Relaxed structures: Immm RbO(011) on P3121 BaZnO2(0001)

6 cells of RbO(011) on 4 of BaZnO2(0001), with [11-1] along [1-100]; the film is strained by +3.5% and +0.6% in the plane and −1.3% along its normal. The learned potential PET-MAD placed the film on the substrate, for up to three pairs of terminations. DFT then relaxed up to 6 Å on each side of the interface, with the rest of the substrate held and the rest of the film rigid, and the same atoms of each slab alone.

The interface (36 Ba, 120 O, 48 Rb and 36 Zn atoms), relaxed in r2SCAN+rVV10:
240
Lattice="0 10.1546 0 -11.7255 0 0 0 0 50.4" pbc="T T F"
Ba -6.415 4.642 6.812
Ba -0.553 4.642 6.812
O -11.248 2.327 6.884
O -5.385 2.327 6.884
Ba -9.993 0.103 7.043
Ba -4.131 0.103 7.043
O -11.099 8.069 7.423
O -5.236 8.069 7.423
O -8.251 3.701 7.878
O -2.388 3.701 7.878
Zn -9.966 3.035 8.14
Zn -4.104 3.035 8.14
Zn -6.797 8.237 8.347
Zn -0.934 8.237 8.347
O -8.079 9.53 8.731
O -2.216 9.53 8.731
O -11.049 4.419 9.034
O -5.186 4.419 9.034
Ba -6.918 1.912 9.183
Ba -1.055 1.912 9.183
Ba -9.761 6.718 9.256
Ba -3.898 6.718 9.256
O -10.102 1.456 9.456
O -4.239 1.456 9.456
O -7.175 6.75 9.564
O -1.312 6.75 9.564
Zn -6.461 5.138 10.345
Zn -0.598 5.138 10.345
Zn -9.25 10.129 10.306
Zn -3.387 10.129 10.306
O -10.057 8.636 11.188
O -4.194 8.636 11.188
O -7.215 3.641 11.281
O -1.353 3.641 11.281
Ba -9.834 3.332 11.432
Ba -3.972 3.332 11.432
Ba -6.831 8.448 11.566
Ba -0.968 8.448 11.566
O -7.955 0.65 11.702
O -2.092 0.65 11.702
O -10.913 5.743 11.731
O -5.05 5.743 11.731
Zn -7.078 2.105 12.582
Zn -1.215 2.105 12.582
Zn -10.009 7.182 12.582
Zn -4.147 7.182 12.582
O -11.217 2.146 13.42
O -5.354 2.146 13.42
O -8.286 7.223 13.42
O -2.423 7.223 13.42
Ba -9.698 0 13.699
Ba -3.836 0 13.699
Ba -6.767 5.077 13.699
Ba -0.904 5.077 13.699
O -8.286 2.932 13.977
O -2.423 2.932 13.977
O -11.217 8.009 13.977
O -5.354 8.009 13.977
Zn -10.009 2.972 14.815
Zn -4.147 2.972 14.815
Zn -7.078 8.05 14.815
Zn -1.215 8.05 14.815
O -10.907 4.445 15.654
O -5.044 4.445 15.654
O -7.975 9.522 15.654
O -2.112 9.522 15.654
Ba -6.876 1.756 15.932
Ba -1.014 1.756 15.932
Ba -9.808 6.833 15.932
Ba -3.945 6.833 15.932
O -10.122 1.513 16.211
O -4.259 1.513 16.211
O -7.19 6.591 16.211
O -1.328 6.591 16.211
Zn -9.295 0 17.049
Zn -3.432 0 17.049
Zn -6.364 5.077 17.049
Zn -0.501 5.077 17.049
O -7.19 3.564 17.888
O -1.328 3.564 17.888
O -10.122 8.641 17.888
O -4.259 8.641 17.888
Ba -9.808 3.322 18.166
Ba -3.945 3.322 18.166
Ba -6.876 8.399 18.166
Ba -1.014 8.399 18.166
O -7.975 0.632 18.444
O -2.112 0.632 18.444
O -10.907 5.71 18.444
O -5.044 5.71 18.444
Zn -7.078 2.105 19.283
Zn -1.215 2.105 19.283
Zn -10.009 7.182 19.283
Zn -4.147 7.182 19.283
O -11.217 2.146 20.121
O -5.354 2.146 20.121
O -8.286 7.223 20.121
O -2.423 7.223 20.121
Ba -9.698 0 20.4
Ba -3.836 0 20.4
Ba -6.767 5.077 20.4
Ba -0.904 5.077 20.4
O -8.286 2.932 20.678
O -2.423 2.932 20.678
O -11.217 8.009 20.678
O -5.354 8.009 20.678
Zn -10.001 2.954 21.491
Zn -7.108 8.034 21.489
Zn -1.234 8.065 21.479
Zn -4.121 2.991 21.561
O -7.897 9.568 22.337
O -10.836 4.387 22.368
O -5.045 4.451 22.373
O -2.108 9.528 22.374
Ba -9.935 6.764 22.546
Ba -6.83 1.788 22.566
Ba -1.023 1.819 22.659
Ba -3.895 6.843 22.653
O -7.303 6.539 22.821
O -1.264 6.513 22.816
O -10.1 1.526 22.941
O -4.191 1.628 23.053
Zn -6.399 5.126 23.741
Zn -9.203 0.05 23.783
Zn -3.493 0.116 23.963
Zn -0.927 5.423 24.424
O -10.207 8.739 24.465
Ba -9.887 3.572 24.64
O -7.259 3.622 24.576
Ba -6.71 8.385 24.644
Ba -1.026 8.472 24.616
O -4.103 8.632 24.693
O -1.034 3.468 24.875
O -5.13 5.924 24.98
O -7.79 0.695 25.117
Ba -3.857 3.664 25.052
O -2.027 0.629 25.201
O -10.841 5.921 25.163
Zn -6.863 2.185 25.723
Zn -9.654 7.255 25.653
O -2.168 6.258 25.76
Zn -1.054 1.964 26.019
Zn -3.919 7.072 25.955
O -8.175 7.71 26.585
O -5.436 2.036 26.961
Rb -9.591 0.119 27.15
Rb -6.725 5.4 27.206
O -4.746 3.254 27.483
Rb -0.419 4.71 27.461
O -0.408 1.396 27.72
Rb -1.791 8.242 27.836
Rb -6.41 9.59 27.798
O -4.617 7.316 27.903
Rb -3.209 1.081 28.293
O -8.835 4.359 28.491
O -0.784 2.241 28.905
Rb -9.755 6.981 28.852
O -4.224 8.356 28.934
Rb -6.883 2.707 29.519
O -0.593 6.331 29.487
O -8.28 0.556 29.563
O -8.537 9.247 29.558
O -8.184 5.008 29.686
O -0.455 7.742 29.934
Rb -3.159 6.012 30.011
Rb -6.655 7.336 30.184
Rb -11.041 10.063 30.159
Rb -10.622 3.793 30.288
Rb -8.181 10.153 32.292
Rb -0.334 6.798 32.395
Rb -4.174 8.578 32.408
Rb -4.301 3.361 32.474
Rb -8.188 5.102 32.472
Rb -0.458 1.742 32.563
O -3.045 0.93 32.905
O -6.953 2.622 32.905
O -10.862 4.314 32.905
O -3.045 6.007 32.905
O -6.953 7.699 32.905
O -10.862 9.392 32.905
O -10.483 0.129 34.072
O -2.666 1.821 34.072
O -6.575 3.514 34.072
O -10.483 5.206 34.072
O -2.666 6.899 34.072
O -6.575 8.591 34.072
Rb -5.34 1.018 34.568
Rb -9.248 2.71 34.568
Rb -1.431 4.402 34.568
Rb -5.34 6.095 34.568
Rb -9.248 7.787 34.568
Rb -1.431 9.48 34.568
Rb -10.464 0.194 36.891
Rb -2.647 1.887 36.891
Rb -6.555 3.579 36.891
Rb -10.464 5.271 36.891
Rb -2.647 6.964 36.891
Rb -6.555 8.656 36.891
O -5.32 1.08 37.386
O -9.229 2.773 37.386
O -1.412 4.465 37.386
O -5.32 6.157 37.386
O -9.229 7.85 37.386
O -1.412 9.542 37.386
O -1.033 0.28 38.553
O -4.942 1.972 38.553
O -8.85 3.664 38.553
O -1.033 5.357 38.553
O -4.942 7.049 38.553
O -8.85 8.742 38.553
Rb -7.615 1.168 39.048
Rb -11.524 2.861 39.048
Rb -3.707 4.553 39.048
Rb -7.615 6.246 39.048
Rb -11.524 7.938 39.048
Rb -3.707 9.63 39.048
Rb -1.027 0.331 41.381
Rb -4.936 2.023 41.381
Rb -8.844 3.716 41.381
Rb -1.027 5.408 41.381
Rb -4.936 7.101 41.381
Rb -8.844 8.793 41.381
O -7.613 1.228 41.873
O -11.521 2.921 41.873
O -3.704 4.613 41.873
O -7.613 6.305 41.873
O -11.521 7.998 41.873
O -3.704 9.69 41.873
O -3.305 0.423 43.039
O -7.213 2.116 43.039
O -11.122 3.808 43.039
O -3.305 5.501 43.039
O -7.213 7.193 43.039
O -11.122 8.885 43.039
Rb -9.895 1.351 43.543
Rb -2.078 3.043 43.543
Rb -5.986 4.736 43.543
Rb -9.895 6.428 43.543
Rb -2.078 8.121 43.543
Rb -5.986 9.813 43.543

The strained slab of Immm RbO(011) alone (48 O and 48 Rb atoms), relaxed in r2SCAN+rVV10:
96
Lattice="0 10.1546 0 -11.7255 0 0 0 0 28.8" pbc="T T F"
Rb -9.778 1.52 6.594
Rb -1.962 3.212 6.594
Rb -5.87 4.904 6.594
Rb -9.779 6.597 6.594
Rb -1.961 8.289 6.594
Rb -5.87 9.982 6.594
O -0.735 0.736 7.127
O -4.644 2.429 7.126
O -8.552 4.121 7.127
O -0.735 5.814 7.127
O -4.643 7.506 7.126
O -8.552 9.199 7.127
O -0.321 1.675 8.235
O -4.229 3.367 8.235
O -8.138 5.06 8.235
O -0.32 6.752 8.235
O -4.229 8.444 8.235
O -8.137 10.137 8.235
Rb -3.021 0.845 8.765
Rb -6.93 2.537 8.766
Rb -10.838 4.229 8.766
Rb -3.021 5.922 8.766
Rb -6.929 7.615 8.765
Rb -10.838 9.307 8.765
Rb -8.172 0.025 11.083
Rb -0.355 1.717 11.083
Rb -4.263 3.41 11.083
Rb -8.172 5.102 11.083
Rb -0.355 6.795 11.083
Rb -4.263 8.487 11.082
O -3.036 0.914 11.575
O -6.944 2.607 11.575
O -10.853 4.299 11.575
O -3.036 5.992 11.575
O -6.944 7.684 11.575
O -10.853 9.377 11.575
O -10.474 0.114 12.742
O -2.657 1.806 12.742
O -6.566 3.499 12.742
O -10.474 5.191 12.742
O -2.657 6.883 12.742
O -6.566 8.576 12.742
Rb -5.331 1.002 13.237
Rb -9.239 2.695 13.237
Rb -1.422 4.387 13.237
Rb -5.331 6.08 13.237
Rb -9.239 7.772 13.237
Rb -1.422 9.465 13.237
Rb -10.455 0.179 15.561
Rb -2.638 1.871 15.561
Rb -6.546 3.564 15.561
Rb -10.455 5.256 15.561
Rb -2.638 6.949 15.561
Rb -6.546 8.641 15.561
O -5.311 1.065 16.056
O -9.22 2.758 16.056
O -1.403 4.45 16.056
O -5.311 6.142 16.056
O -9.22 7.835 16.056
O -1.403 9.527 16.056
O -1.024 0.264 17.223
O -4.933 1.957 17.223
O -8.841 3.649 17.223
O -1.024 5.342 17.223
O -4.933 7.034 17.223
O -8.841 8.726 17.223
Rb -7.606 1.153 17.718
Rb -11.515 2.846 17.718
Rb -3.698 4.538 17.718
Rb -7.606 6.231 17.718
Rb -11.515 7.923 17.718
Rb -3.698 9.615 17.718
Rb -1.018 0.316 20.051
Rb -4.927 2.008 20.051
Rb -8.835 3.701 20.051
Rb -1.018 5.393 20.051
Rb -4.927 7.085 20.051
Rb -8.835 8.778 20.051
O -7.604 1.213 20.543
O -11.512 2.905 20.543
O -3.695 4.598 20.543
O -7.604 6.29 20.543
O -11.512 7.983 20.543
O -3.695 9.675 20.543
O -3.296 0.408 21.709
O -7.205 2.101 21.709
O -11.113 3.793 21.709
O -3.296 5.486 21.709
O -7.205 7.178 21.709
O -11.113 8.87 21.709
Rb -9.886 1.336 22.213
Rb -2.069 3.028 22.213
Rb -5.977 4.721 22.213
Rb -9.886 6.413 22.213
Rb -2.069 8.105 22.213
Rb -5.977 9.798 22.213

The interface (36 Ba, 120 O, 48 Rb and 36 Zn atoms), relaxed in r2SCAN+rVV10:
240
Lattice="0 10.1546 0 -11.7255 0 0 0 0 51.2" pbc="T T F"
Ba -9.472 0.129 6.705
Ba -3.609 0.129 6.705
O -8.395 2.409 6.969
O -2.532 2.409 6.969
O -10.915 8.397 7.297
O -5.052 8.397 7.297
Zn -9.686 3.201 7.907
Zn -3.824 3.201 7.907
Zn -6.651 8.2 8.109
Zn -0.788 8.2 8.109
O -7.995 9.442 8.577
O -2.132 9.442 8.577
O -10.762 4.343 8.793
O -4.899 4.343 8.793
Ba -6.843 1.852 8.918
Ba -0.98 1.852 8.918
Ba -9.699 6.802 8.896
Ba -3.837 6.802 8.896
O -10.193 1.399 9.064
O -4.331 1.399 9.064
O -7.076 6.717 9.294
O -1.214 6.717 9.294
Zn -6.311 5.117 9.998
Zn -0.448 5.117 9.998
Zn -9.318 10.13 9.974
Zn -3.455 10.13 9.974
O -7.169 3.622 10.882
O -1.306 3.622 10.882
O -10.076 8.645 10.906
O -4.213 8.645 10.906
Ba -9.804 3.298 11.166
Ba -3.941 3.298 11.166
Ba -6.852 8.479 11.251
Ba -0.99 8.479 11.251
O -8.015 0.707 11.362
O -2.153 0.707 11.362
O -10.863 5.687 11.462
O -5.001 5.687 11.462
Zn -7.078 2.105 12.265
Zn -1.215 2.105 12.265
Zn -10.009 7.182 12.265
Zn -4.147 7.182 12.265
O -11.217 2.146 13.104
O -5.354 2.146 13.104
O -8.286 7.223 13.104
O -2.423 7.223 13.104
Ba -9.698 0 13.382
Ba -3.836 0 13.382
Ba -6.767 5.077 13.382
Ba -0.904 5.077 13.382
O -8.286 2.932 13.66
O -2.423 2.932 13.66
O -11.217 8.009 13.66
O -5.354 8.009 13.66
Zn -10.009 2.972 14.499
Zn -4.147 2.972 14.499
Zn -7.078 8.05 14.499
Zn -1.215 8.05 14.499
O -10.907 4.445 15.337
O -5.044 4.445 15.337
O -7.975 9.522 15.337
O -2.112 9.522 15.337
Ba -6.876 1.756 15.616
Ba -1.014 1.756 15.616
Ba -9.808 6.833 15.616
Ba -3.945 6.833 15.616
O -10.122 1.513 15.894
O -4.259 1.513 15.894
O -7.19 6.591 15.894
O -1.328 6.591 15.894
Zn -9.295 0 16.733
Zn -3.432 0 16.733
Zn -6.364 5.077 16.733
Zn -0.501 5.077 16.733
O -7.19 3.564 17.571
O -1.328 3.564 17.571
O -10.122 8.641 17.571
O -4.259 8.641 17.571
Ba -9.808 3.322 17.849
Ba -3.945 3.322 17.849
Ba -6.876 8.399 17.849
Ba -1.014 8.399 17.849
O -7.975 0.632 18.128
O -2.112 0.632 18.128
O -10.907 5.71 18.128
O -5.044 5.71 18.128
Zn -7.078 2.105 18.966
Zn -1.215 2.105 18.966
Zn -10.009 7.182 18.966
Zn -4.147 7.182 18.966
O -11.217 2.146 19.805
O -5.354 2.146 19.805
O -8.286 7.223 19.805
O -2.423 7.223 19.805
Ba -9.698 0 20.083
Ba -3.836 0 20.083
Ba -6.767 5.077 20.083
Ba -0.904 5.077 20.083
O -8.286 2.932 20.362
O -2.423 2.932 20.362
O -11.217 8.009 20.362
O -5.354 8.009 20.362
Zn -10.017 2.941 21.195
Zn -4.138 2.942 21.237
Zn -7.072 8.064 21.199
Zn -1.198 8.055 21.217
O -7.947 9.531 22.037
O -2.135 9.495 22.035
O -10.934 4.367 22.093
O -5.038 4.395 22.111
Ba -9.79 6.757 22.214
Ba -3.918 6.791 22.23
Ba -1.038 1.737 22.285
Ba -6.88 1.773 22.29
O -10.134 1.425 22.546
O -7.138 6.604 22.569
O -1.276 6.557 22.576
O -4.244 1.48 22.654
Zn -6.372 5.095 23.469
Zn -0.51 5.069 23.515
Zn -9.293 10.106 23.483
Zn -3.409 10.126 23.526
O -10.148 8.529 24.121
O -7.29 3.632 24.286
O -4.086 8.487 24.257
Ba -9.797 3.19 24.442
O -1.289 3.543 24.377
Ba -6.726 8.492 24.487
Ba -3.919 3.309 24.63
Ba -0.997 8.35 24.571
O -7.892 0.744 24.689
O -1.974 0.663 24.73
O -10.841 5.729 24.894
O -5.129 5.798 24.935
Zn -9.646 7.101 25.356
Zn -0.841 1.829 25.511
Zn -6.84 1.945 25.547
Zn -3.754 6.973 25.459
O -8.075 7.28 26.235
O -2.143 6.692 26.251
O -11.196 2.469 26.491
O -5.533 2.689 26.504
Ba -6.901 5.102 26.713
Ba -0.554 4.798 26.865
Rb -8.876 9.182 28.35
Rb -4.823 0.693 28.525
Rb -9.01 3.202 28.728
Rb -4.289 5.433 28.837
Rb -1.121 7.598 28.803
Rb -0.807 1.871 28.988
O -7.13 5.379 29.129
O -11.444 4.536 29.227
O -7.546 1.184 29.438
O -3.394 2.984 29.441
O -3.672 8.07 29.484
O -11.421 9.731 29.6
O -7.066 0.076 30.317
O -10.832 8.599 30.38
O -3.078 2 30.521
O -11.03 3.796 30.453
O -7.014 5.192 30.588
O -3.19 7.139 30.568
Rb -9.623 6.168 30.739
Rb -5.806 2.71 30.931
Rb -5.966 7.799 30.864
Rb -9.662 0.894 31.125
Rb -1.88 4.544 31.087
Rb -2.118 9.626 31.136
Rb -7.033 0.159 33.308
Rb -3.178 1.899 33.342
Rb -10.959 3.582 33.281
Rb -7.069 5.239 33.287
Rb -3.198 6.945 33.335
Rb -10.994 8.589 33.298
O -9.75 0.969 33.815
O -5.842 2.661 33.815
O -1.933 4.354 33.815
O -9.75 6.046 33.815
O -5.842 7.738 33.815
O -1.933 9.431 33.815
O -9.372 0.077 34.982
O -5.463 1.769 34.982
O -1.555 3.462 34.982
O -9.372 5.154 34.982
O -5.463 6.847 34.982
O -1.555 8.539 34.982
Rb -0.32 0.881 35.477
Rb -8.137 2.573 35.477
Rb -4.228 4.265 35.477
Rb -0.32 5.958 35.477
Rb -8.137 7.65 35.477
Rb -4.228 9.343 35.477
Rb -9.352 0.012 37.801
Rb -5.444 1.704 37.801
Rb -1.535 3.397 37.801
Rb -9.352 5.089 37.801
Rb -5.444 6.781 37.801
Rb -1.535 8.474 37.801
O -0.3 0.818 38.295
O -8.117 2.51 38.295
O -4.209 4.203 38.295
O -0.3 5.895 38.295
O -8.117 7.588 38.295
O -4.209 9.28 38.295
O -7.739 1.619 39.463
O -3.83 3.311 39.463
O -11.647 5.004 39.463
O -7.739 6.696 39.463
O -3.83 8.388 39.463
O -11.647 10.081 39.463
Rb -2.595 0.73 39.958
Rb -10.412 2.422 39.958
Rb -6.504 4.115 39.958
Rb -2.595 5.807 39.958
Rb -10.412 7.5 39.958
Rb -6.504 9.192 39.958
Rb -7.733 1.567 42.291
Rb -3.824 3.26 42.291
Rb -11.641 4.952 42.291
Rb -7.733 6.645 42.291
Rb -3.824 8.337 42.291
Rb -11.641 10.029 42.291
O -2.593 0.67 42.783
O -10.41 2.363 42.783
O -6.502 4.055 42.783
O -2.593 5.747 42.783
O -10.41 7.44 42.783
O -6.502 9.132 42.783
O -10.011 1.475 43.948
O -6.102 3.167 43.948
O -2.193 4.86 43.948
O -10.011 6.552 43.948
O -6.102 8.245 43.948
O -2.193 9.937 43.948
Rb -4.875 0.547 44.452
Rb -0.966 2.24 44.452
Rb -8.783 3.932 44.452
Rb -4.875 5.625 44.452
Rb -0.966 7.317 44.452
Rb -8.783 9.01 44.452

The interface (36 Ba, 120 O, 48 Rb and 36 Zn atoms), relaxed in r2SCAN+rVV10:
240
Lattice="0 10.1546 0 -11.7255 0 0 0 0 50.4" pbc="T T F"
O -5.897 4.322 6.973
O -0.034 4.322 6.973
Zn -10.303 3.203 7.143
Zn -4.44 3.203 7.143
O -8.404 9.894 7.066
O -2.541 9.894 7.066
Zn -7.745 8.304 7.199
Zn -1.883 8.304 7.199
O -8.864 4.275 7.612
O -3.001 4.275 7.612
Ba -7.214 1.972 7.68
Ba -1.352 1.972 7.68
Ba -10.329 6.399 7.748
Ba -4.466 6.399 7.748
O -7.158 6.869 8.02
O -1.295 6.869 8.02
O -10.512 1.614 8.15
O -4.649 1.614 8.15
Zn -7.172 4.903 8.318
Zn -1.31 4.903 8.318
Zn -9.508 0.091 8.738
Zn -3.645 0.091 8.738
O -10.104 8.682 9.648
O -4.242 8.682 9.648
O -7.107 3.694 9.848
O -1.244 3.694 9.848
O -8.034 0.719 10.11
O -2.171 0.719 10.11
Ba -9.843 3.459 10.134
Ba -3.98 3.459 10.134
O -10.848 5.792 10.197
O -4.986 5.792 10.197
Ba -6.826 8.518 10.167
Ba -0.963 8.518 10.167
Zn -7.076 2.127 11.039
Zn -1.214 2.127 11.039
Zn -9.959 7.203 11.027
Zn -4.096 7.203 11.027
O -11.217 2.146 11.93
O -5.354 2.146 11.93
O -8.286 7.223 11.93
O -2.423 7.223 11.93
Ba -9.698 0 12.209
Ba -3.836 0 12.209
Ba -6.767 5.077 12.209
Ba -0.904 5.077 12.209
O -8.286 2.932 12.487
O -2.423 2.932 12.487
O -11.217 8.009 12.487
O -5.354 8.009 12.487
Zn -10.009 2.972 13.325
Zn -4.147 2.972 13.325
Zn -7.078 8.05 13.325
Zn -1.215 8.05 13.325
O -10.907 4.445 14.164
O -5.044 4.445 14.164
O -7.975 9.522 14.164
O -2.112 9.522 14.164
Ba -6.876 1.756 14.442
Ba -1.014 1.756 14.442
Ba -9.808 6.833 14.442
Ba -3.945 6.833 14.442
O -10.122 1.513 14.72
O -4.259 1.513 14.72
O -7.19 6.591 14.72
O -1.328 6.591 14.72
Zn -9.295 0 15.559
Zn -3.432 0 15.559
Zn -6.364 5.077 15.559
Zn -0.501 5.077 15.559
O -7.19 3.564 16.398
O -1.328 3.564 16.398
O -10.122 8.641 16.398
O -4.259 8.641 16.398
Ba -9.808 3.322 16.676
Ba -3.945 3.322 16.676
Ba -6.876 8.399 16.676
Ba -1.014 8.399 16.676
O -7.975 0.632 16.954
O -2.112 0.632 16.954
O -10.907 5.71 16.954
O -5.044 5.71 16.954
Zn -7.078 2.105 17.793
Zn -1.215 2.105 17.793
Zn -10.009 7.182 17.793
Zn -4.147 7.182 17.793
O -11.217 2.146 18.631
O -5.354 2.146 18.631
O -8.286 7.223 18.631
O -2.423 7.223 18.631
Ba -9.698 0 18.91
Ba -3.836 0 18.91
Ba -6.767 5.077 18.91
Ba -0.904 5.077 18.91
O -8.286 2.932 19.188
O -2.423 2.932 19.188
O -11.217 8.009 19.188
O -5.354 8.009 19.188
Zn -10.009 2.972 20.026
Zn -4.147 2.972 20.026
Zn -7.078 8.05 20.026
Zn -1.215 8.05 20.026
O -10.911 4.411 20.857
O -5.048 4.427 20.903
O -7.928 9.52 20.929
O -2.155 9.484 20.878
Ba -1.008 1.685 21.032
Ba -6.825 1.74 21.051
Ba -9.843 6.826 21.145
Ba -3.957 6.832 21.15
O -10.098 1.476 21.365
O -1.319 6.495 21.355
O -7.23 6.568 21.371
O -4.185 1.541 21.467
Zn -3.381 0.034 22.326
Zn -6.493 5.035 22.264
Zn -0.504 5.02 22.285
Zn -9.31 10.135 22.273
O -1.229 3.403 23.041
O -10.299 8.7 23.031
O -7.212 3.431 23.051
O -4.123 8.64 23.194
Ba -9.758 3.246 23.267
Ba -6.81 8.441 23.338
Ba -3.869 3.614 23.442
Ba -1.167 8.13 23.496
O -10.772 5.625 23.56
O -5.402 5.816 23.657
O -8.139 0.707 23.811
O -2.084 0.577 23.866
Zn -6.788 1.927 24.262
Zn -0.885 1.935 24.254
Zn -10.041 7.183 24.41
Zn -4.087 6.991 24.468
O -2.473 6.06 24.716
O -5.186 2.046 25.118
O -8.383 7.642 25.217
O -11.159 2.25 25.347
Ba -10.031 9.931 25.567
Ba -3.941 10.057 25.612
O -11.471 7.732 25.667
Ba -0.42 5.133 25.771
Ba -6.806 5.974 25.903
O -5.145 7.806 25.861
Rb -1.27 1.347 27.475
Rb -2.946 6.7 27.539
Rb -5.471 3.373 27.574
Rb -9.453 2.523 27.731
Rb -9.704 7.382 27.868
Rb -6.097 9.01 28.054
O -3.239 9.528 28.145
O -10.66 0.066 28.182
O -10.918 4.932 28.227
O -2.886 3.315 28.279
O -7.119 6.439 28.392
O -6.925 1.355 28.543
O -3.483 4.241 29.293
O -11.379 5.875 29.311
O -11.096 0.876 29.372
O -3.61 8.815 29.41
O -7.292 2.444 29.499
O -7.463 7.215 29.617
Rb -0.808 8.594 29.561
Rb -4.417 1.451 29.902
Rb -0.816 3.558 29.933
Rb -8.719 4.841 30.007
Rb -8.611 10.086 30.043
Rb -4.961 6.324 30.125
Rb -11.279 0.801 32.242
Rb -11.293 5.919 32.238
Rb -3.439 9.175 32.235
Rb -7.321 2.472 32.276
Rb -3.432 4.128 32.275
Rb -7.397 7.559 32.316
O -4.682 1.674 32.768
O -0.773 3.366 32.768
O -8.59 5.059 32.768
O -4.682 6.751 32.768
O -0.773 8.444 32.768
O -8.59 10.136 32.768
O -8.969 0.873 33.935
O -5.06 2.566 33.935
O -1.151 4.258 33.935
O -8.969 5.95 33.935
O -5.06 7.643 33.935
O -1.151 9.335 33.935
Rb -6.295 0.07 34.43
Rb -2.386 1.762 34.43
Rb -10.204 3.454 34.43
Rb -6.295 5.147 34.43
Rb -2.386 6.839 34.43
Rb -10.204 8.532 34.43
Rb -8.988 0.938 36.754
Rb -5.08 2.631 36.754
Rb -1.171 4.323 36.754
Rb -8.988 6.016 36.754
Rb -5.08 7.708 36.754
Rb -1.171 9.401 36.754
O -6.315 0.132 37.248
O -2.406 1.825 37.248
O -10.223 3.517 37.248
O -6.315 5.209 37.248
O -2.406 6.902 37.248
O -10.223 8.594 37.248
O -6.693 1.024 38.416
O -2.784 2.716 38.416
O -10.601 4.409 38.416
O -6.693 6.101 38.416
O -2.784 7.793 38.416
O -10.601 9.486 38.416
Rb -4.019 0.22 38.911
Rb -0.111 1.913 38.911
Rb -7.928 3.605 38.911
Rb -4.019 5.298 38.911
Rb -0.111 6.99 38.911
Rb -7.928 8.682 38.911
Rb -6.699 1.075 41.244
Rb -2.79 2.768 41.244
Rb -10.607 4.46 41.244
Rb -6.699 6.153 41.244
Rb -2.79 7.845 41.244
Rb -10.607 9.537 41.244
O -4.022 0.28 41.736
O -0.113 1.972 41.736
O -7.93 3.665 41.736
O -4.022 5.357 41.736
O -0.113 7.05 41.736
O -7.93 8.742 41.736
O -4.421 1.168 42.901
O -0.513 2.86 42.901
O -8.33 4.552 42.901
O -4.421 6.245 42.901
O -0.513 7.937 42.901
O -8.33 9.63 42.901
Rb -1.74 0.403 43.405
Rb -9.557 2.095 43.405
Rb -5.649 3.788 43.405
Rb -1.74 5.48 43.405
Rb -9.557 7.172 43.405
Rb -5.649 8.865 43.405
